Relaxed structures: Fr5Br4I

Films of Fr5Br4I with (100) faces were cut to different thicknesses. Each has the bulk's composition, and bare surfaces. Indices refer to the conventional cell of the ordered crystal (Immm). On the cubic axes of the simpler crystal in which Br and I aren't told apart, (100) is of the type {110}. The in-plane lattice was held at the bulk's, and all atoms relaxed.

Fr5Br4I (Immm), relaxed in PBEsol:
{"group": "Immm", "cell": {"a": 5.237, "b": 7.449, "c": 26.291}, "sites": [["Br", "4j", 0, 0.5, 0.2036], ["Br", "4j", 0, 0.5, 0.3994], ["Fr", "2a", 0, 0, 0], ["Fr", "4i", 0, 0, 0.1985], ["Fr", "4i", 0, 0, 0.3929], ["I", "2d", 0, 0.5, 0]]}

Fr5Br4I (Immm), relaxed in r2SCAN:
{"group": "Immm", "cell": {"a": 5.34, "b": 7.588, "c": 26.763}, "sites": [["Br", "4j", 0, 0.5, 0.204], ["Br", "4j", 0, 0.5, 0.3995], ["Fr", "2a", 0, 0, 0], ["Fr", "4i", 0, 0, 0.1983], ["Fr", "4i", 0, 0, 0.3925], ["I", "2d", 0, 0.5, 0]]}

Fr5Br4I (Immm), relaxed in r2SCAN+D3(BJ):
{"group": "Immm", "cell": {"a": 5.298, "b": 7.525, "c": 26.54}, "sites": [["Br", "4j", 0, 0.5, 0.2043], ["Br", "4j", 0, 0.5, 0.3997], ["Fr", "2a", 0, 0, 0], ["Fr", "4i", 0, 0, 0.1981], ["Fr", "4i", 0, 0, 0.3923], ["I", "2d", 0, 0.5, 0]]}

The (100) surface of Fr5Br4I (Immm), 5.2 Å film, relaxed in HSE06:
20
Lattice="26.8589 0 0 0 7.6192 0 0 0 15.618" pbc="T T F"
I 13.429 0 6.397
Br 2.682 0 6.636
Br 24.177 0 6.636
Fr 2.728 3.81 6.593
Fr 24.131 3.81 6.593
Br 8.05 0 6.747
Br 18.809 0 6.747
Fr 8.103 3.81 6.654
Fr 13.429 3.81 6.686
Fr 18.756 3.81 6.654
Fr 0 0 8.932
Br 5.379 3.81 8.871
Br 21.48 3.81 8.871
Fr 5.326 0 8.964
Fr 10.702 0 9.025
Fr 16.157 0 9.025
Fr 21.532 0 8.964
Br 10.747 3.81 8.982
Br 16.111 3.81 8.982
I 0 3.81 9.221

The (100) surface of Fr5Br4I (Immm), 5.2 Å film, relaxed in PBEsol:
20
Lattice="26.2943 0 0 0 7.4492 0 0 0 15.618" pbc="T T F"
I 13.147 0 6.418
Br 2.634 0 6.647
Br 23.66 0 6.647
Fr 2.669 3.725 6.603
Fr 23.625 3.725 6.603
Fr 7.93 3.725 6.659
Fr 13.147 3.725 6.71
Fr 18.365 3.725 6.659
Br 7.882 0 6.756
Br 18.412 0 6.756
Fr 0 0 8.908
Br 5.265 3.725 8.862
Br 21.029 3.725 8.862
Fr 5.218 0 8.959
Fr 10.478 0 9.015
Fr 15.816 0 9.015
Fr 21.077 0 8.959
Br 10.513 3.725 8.971
Br 15.782 3.725 8.971
I 0 3.725 9.2

The (100) surface of Fr5Br4I (Immm), 5.2 Å film, relaxed in r2SCAN:
20
Lattice="26.7603 0 0 0 7.5855 0 0 0 15.618" pbc="T T F"
I 13.38 0 6.394
Br 2.667 0 6.634
Br 24.093 0 6.634
Fr 2.721 3.793 6.557
Fr 8.08 3.793 6.621
Fr 13.38 3.793 6.647
Fr 18.681 3.793 6.621
Fr 24.04 3.793 6.557
Br 8.017 0 6.746
Br 18.743 0 6.746
Br 5.363 3.793 8.872
Br 21.398 3.793 8.872
Fr 0 0 8.971
Fr 5.301 0 8.997
Fr 21.46 0 8.997
Br 10.713 3.793 8.984
Br 16.047 3.793 8.984
Fr 10.659 0 9.061
Fr 16.101 0 9.061
I 0 3.793 9.224

The (100) surface of Fr5Br4I (Immm), 5.2 Å film, relaxed in r2SCAN+D3(BJ):
20
Lattice="26.5394 0 0 0 7.5224 0 0 0 15.618" pbc="T T F"
I 13.27 0 6.378
Fr 2.682 3.761 6.535
Fr 23.858 3.761 6.535
Br 2.63 0 6.633
Br 23.91 0 6.633
Fr 8.024 3.761 6.605
Fr 13.27 3.761 6.611
Fr 18.516 3.761 6.605
Br 7.957 0 6.758
Br 18.582 0 6.758
Br 5.312 3.761 8.86
Br 21.227 3.761 8.86
Fr 0 0 9.007
Fr 5.246 0 9.013
Fr 21.293 0 9.013
Br 10.64 3.761 8.985
Br 15.9 3.761 8.985
Fr 10.588 0 9.083
Fr 15.952 0 9.083
I 0 3.761 9.24

The (100) surface of Fr5Br4I (Immm), 7.9 Å film, relaxed in HSE06:
30
Lattice="26.8589 0 0 0 7.6192 0 0 0 18.236" pbc="T T F"
I 13.429 0 6.312
Fr 2.827 3.81 6.508
Fr 24.032 3.81 6.508
Br 2.716 0 6.567
Br 8.035 0 6.596
Br 18.824 0 6.596
Br 24.143 0 6.567
Fr 8.082 3.81 6.597
Fr 13.429 3.81 6.592
Fr 18.777 3.81 6.597
Fr 0 0 9.118
Fr 5.344 0 9.118
Fr 10.648 0 9.118
Fr 16.211 0 9.118
Fr 21.515 0 9.118
I 0 3.81 9.118
Br 5.424 3.81 9.118
Br 10.748 3.81 9.118
Br 16.111 3.81 9.118
Br 21.435 3.81 9.118
Br 8.035 0 11.64
Br 18.824 0 11.64
Fr 8.082 3.81 11.639
Fr 13.429 3.81 11.644
Fr 18.777 3.81 11.639
Br 2.716 0 11.669
Br 24.143 0 11.669
Fr 2.827 3.81 11.728
Fr 24.032 3.81 11.728
I 13.429 0 11.924

The (100) surface of Fr5Br4I (Immm), 7.9 Å film, relaxed in PBEsol:
30
Lattice="26.2943 0 0 0 7.4492 0 0 0 18.236" pbc="T T F"
I 13.147 0 6.37
Br 2.654 0 6.616
Br 7.863 0 6.634
Br 18.431 0 6.634
Br 23.641 0 6.616
Fr 2.771 3.725 6.558
Fr 7.913 3.725 6.639
Fr 18.381 3.725 6.639
Fr 23.523 3.725 6.558
Fr 13.147 3.725 6.655
Fr 0 0 9.118
Fr 5.237 0 9.118
Fr 10.421 0 9.118
Fr 15.874 0 9.118
Fr 21.057 0 9.118
I 0 3.725 9.118
Br 5.313 3.725 9.118
Br 10.516 3.725 9.118
Br 15.779 3.725 9.118
Br 20.981 3.725 9.118
Br 2.654 0 11.62
Br 7.863 0 11.602
Br 18.431 0 11.602
Br 23.641 0 11.62
Fr 7.913 3.725 11.597
Fr 13.147 3.725 11.581
Fr 18.381 3.725 11.597
Fr 2.771 3.725 11.678
Fr 23.523 3.725 11.678
I 13.147 0 11.866

The (100) surface of Fr5Br4I (Immm), 7.9 Å film, relaxed in r2SCAN:
30
Lattice="26.7603 0 0 0 7.5855 0 0 0 18.236" pbc="T T F"
I 13.38 0 6.307
Fr 2.826 3.793 6.495
Fr 23.934 3.793 6.495
Br 2.701 0 6.566
Br 8.001 0 6.59
Br 18.759 0 6.59
Br 24.059 0 6.566
Fr 8.054 3.793 6.585
Fr 13.38 3.793 6.585
Fr 18.706 3.793 6.585
Fr 0 0 9.118
Fr 5.323 0 9.118
Fr 10.608 0 9.118
Fr 16.153 0 9.118
Fr 21.437 0 9.118
I 0 3.793 9.118
Br 5.408 3.793 9.118
Br 10.71 3.793 9.118
Br 16.05 3.793 9.118
Br 21.352 3.793 9.118
Br 8.001 0 11.646
Br 18.759 0 11.646
Br 2.701 0 11.67
Br 24.059 0 11.67
Fr 2.826 3.793 11.741
Fr 8.054 3.793 11.651
Fr 13.38 3.793 11.651
Fr 18.706 3.793 11.651
Fr 23.934 3.793 11.741
I 13.38 0 11.929

The (100) surface of Fr5Br4I (Immm), 7.9 Å film, relaxed in r2SCAN+D3(BJ):
30
Lattice="26.5394 0 0 0 7.5224 0 0 0 18.236" pbc="T T F"
I 13.27 0 6.298
Fr 2.804 3.761 6.482
Fr 23.736 3.761 6.482
Br 2.677 0 6.56
Br 7.936 0 6.588
Br 18.603 0 6.588
Br 23.862 0 6.56
Fr 7.99 3.761 6.577
Fr 13.27 3.761 6.576
Fr 18.55 3.761 6.577
Fr 0 0 9.118
Fr 5.278 0 9.118
Fr 10.525 0 9.118
Fr 16.015 0 9.118
Fr 21.262 0 9.118
I 0 3.761 9.118
Br 5.363 3.761 9.118
Br 10.625 3.761 9.118
Br 15.914 3.761 9.118
Br 21.176 3.761 9.118
Br 7.936 0 11.648
Br 18.603 0 11.648
Br 2.677 0 11.676
Br 23.862 0 11.676
Fr 7.99 3.761 11.659
Fr 13.27 3.761 11.66
Fr 18.55 3.761 11.659
Fr 2.804 3.761 11.754
Fr 23.736 3.761 11.754
I 13.27 0 11.938

The (100) surface of Fr5Br4I (Immm), 10.5 Å film, relaxed in HSE06:
40
Lattice="26.8589 0 0 0 7.6192 0 0 0 20.854" pbc="T T F"
I 13.429 0 6.332
Fr 2.846 3.81 6.44
Fr 24.013 3.81 6.44
Br 2.727 0 6.573
Br 7.994 0 6.6
Br 18.865 0 6.6
Br 24.132 0 6.573
Fr 8.085 3.81 6.572
Fr 13.429 3.81 6.622
Fr 18.774 3.81 6.572
Fr 0 0 8.976
Fr 10.619 0 9.031
Fr 16.24 0 9.031
I 0 3.81 8.962
Br 5.404 3.81 8.98
Br 10.723 3.81 9.011
Br 16.136 3.81 9.011
Br 21.455 3.81 8.98
Fr 5.348 0 9.051
Fr 21.511 0 9.051
Br 2.706 0 11.843
Br 24.153 0 11.843
Fr 2.811 3.81 11.823
Fr 8.082 3.81 11.803
Fr 18.777 3.81 11.803
Fr 24.048 3.81 11.823
Br 8.026 0 11.874
I 13.429 0 11.892
Br 18.833 0 11.874
Fr 13.429 3.81 11.878
Fr 0 0 14.232
Fr 5.344 0 14.283
Fr 21.515 0 14.283
Br 5.436 3.81 14.254
Br 10.703 3.81 14.282
Br 16.156 3.81 14.282
Br 21.423 3.81 14.254
Fr 10.584 0 14.414
Fr 16.275 0 14.414
I 0 3.81 14.522

The (100) surface of Fr5Br4I (Immm), 10.5 Å film, relaxed in PBEsol:
40
Lattice="26.2943 0 0 0 7.4492 0 0 0 20.854" pbc="T T F"
I 13.147 0 6.461
Fr 2.787 3.725 6.528
Fr 23.507 3.725 6.528
Fr 7.922 3.725 6.625
Fr 18.373 3.725 6.625
Br 2.654 0 6.674
Br 7.813 0 6.657
Br 18.481 0 6.657
Br 23.641 0 6.674
Fr 13.147 3.725 6.686
I 0 3.725 9.012
Br 5.309 3.725 9.015
Br 10.497 3.725 9.043
Br 15.797 3.725 9.043
Br 20.985 3.725 9.015
Fr 0 0 9.065
Fr 5.236 0 9.098
Fr 10.367 0 9.086
Fr 15.927 0 9.086
Fr 21.059 0 9.098
Br 2.65 0 11.811
Br 7.838 0 11.839
I 13.147 0 11.842
Br 18.457 0 11.839
Br 23.644 0 11.811
Fr 2.78 3.725 11.768
Fr 7.911 3.725 11.756
Fr 13.147 3.725 11.789
Fr 18.383 3.725 11.756
Fr 23.514 3.725 11.768
Fr 0 0 14.168
Fr 5.225 0 14.229
Fr 21.069 0 14.229
Br 5.334 3.725 14.197
Br 10.493 3.725 14.18
Br 15.801 3.725 14.18
Br 20.96 3.725 14.197
Fr 10.36 0 14.326
Fr 15.934 0 14.326
I 0 3.725 14.393

The (100) surface of Fr5Br4I (Immm), 10.5 Å film, relaxed in r2SCAN:
40
Lattice="26.7603 0 0 0 7.5855 0 0 0 20.854" pbc="T T F"
I 13.38 0 6.343
Fr 2.845 3.793 6.429
Fr 23.915 3.793 6.429
Br 2.711 0 6.59
Br 7.952 0 6.589
Br 18.809 0 6.589
Br 24.049 0 6.59
Fr 8.061 3.793 6.554
Fr 13.38 3.793 6.619
Fr 18.699 3.793 6.554
Fr 0 0 9.024
I 0 3.793 8.981
Br 5.396 3.793 8.998
Br 10.687 3.793 9.031
Br 16.073 3.793 9.031
Br 21.365 3.793 8.998
Fr 5.329 0 9.08
Fr 10.562 0 9.055
Fr 16.198 0 9.055
Fr 21.432 0 9.08
Br 2.693 0 11.823
Br 24.068 0 11.823
Fr 2.818 3.793 11.799
Fr 8.052 3.793 11.774
Fr 13.38 3.793 11.83
Fr 18.709 3.793 11.774
Fr 23.942 3.793 11.799
Br 7.984 0 11.856
I 13.38 0 11.873
Br 18.776 0 11.856
Fr 0 0 14.235
Fr 5.319 0 14.3
Fr 21.441 0 14.3
Br 5.428 3.793 14.265
Br 10.669 3.793 14.264
Br 16.091 3.793 14.264
Br 21.332 3.793 14.265
Fr 10.535 0 14.425
Fr 16.225 0 14.425
I 0 3.793 14.511

The (100) surface of Fr5Br4I (Immm), 10.5 Å film, relaxed in r2SCAN+D3(BJ):
40
Lattice="26.5394 0 0 0 7.5224 0 0 0 20.854" pbc="T T F"
I 13.27 0 6.355
Fr 2.825 3.761 6.425
Fr 23.715 3.761 6.425
Fr 7.997 3.761 6.548
Fr 18.542 3.761 6.548
Br 2.687 0 6.595
Br 7.884 0 6.589
Br 18.656 0 6.589
Br 23.853 0 6.595
Fr 13.27 3.761 6.616
Fr 0 0 9.04
I 0 3.761 8.987
Br 5.354 3.761 9.004
Br 10.601 3.761 9.038
Br 15.938 3.761 9.038
Br 21.185 3.761 9.004
Fr 5.284 0 9.093
Fr 10.472 0 9.068
Fr 16.067 0 9.068
Fr 21.255 0 9.093
Br 2.669 0 11.816
Br 7.915 0 11.85
Br 18.624 0 11.85
Br 23.871 0 11.816
Fr 2.798 3.761 11.786
Fr 7.986 3.761 11.761
Fr 13.27 3.761 11.814
Fr 18.554 3.761 11.761
Fr 23.742 3.761 11.786
I 13.27 0 11.867
Fr 0 0 14.238
Fr 5.272 0 14.306
Fr 21.267 0 14.306
Br 5.386 3.761 14.265
Br 10.583 3.761 14.259
Br 15.957 3.761 14.259
Br 21.153 3.761 14.265
Fr 10.445 0 14.429
Fr 16.094 0 14.429
I 0 3.761 14.499
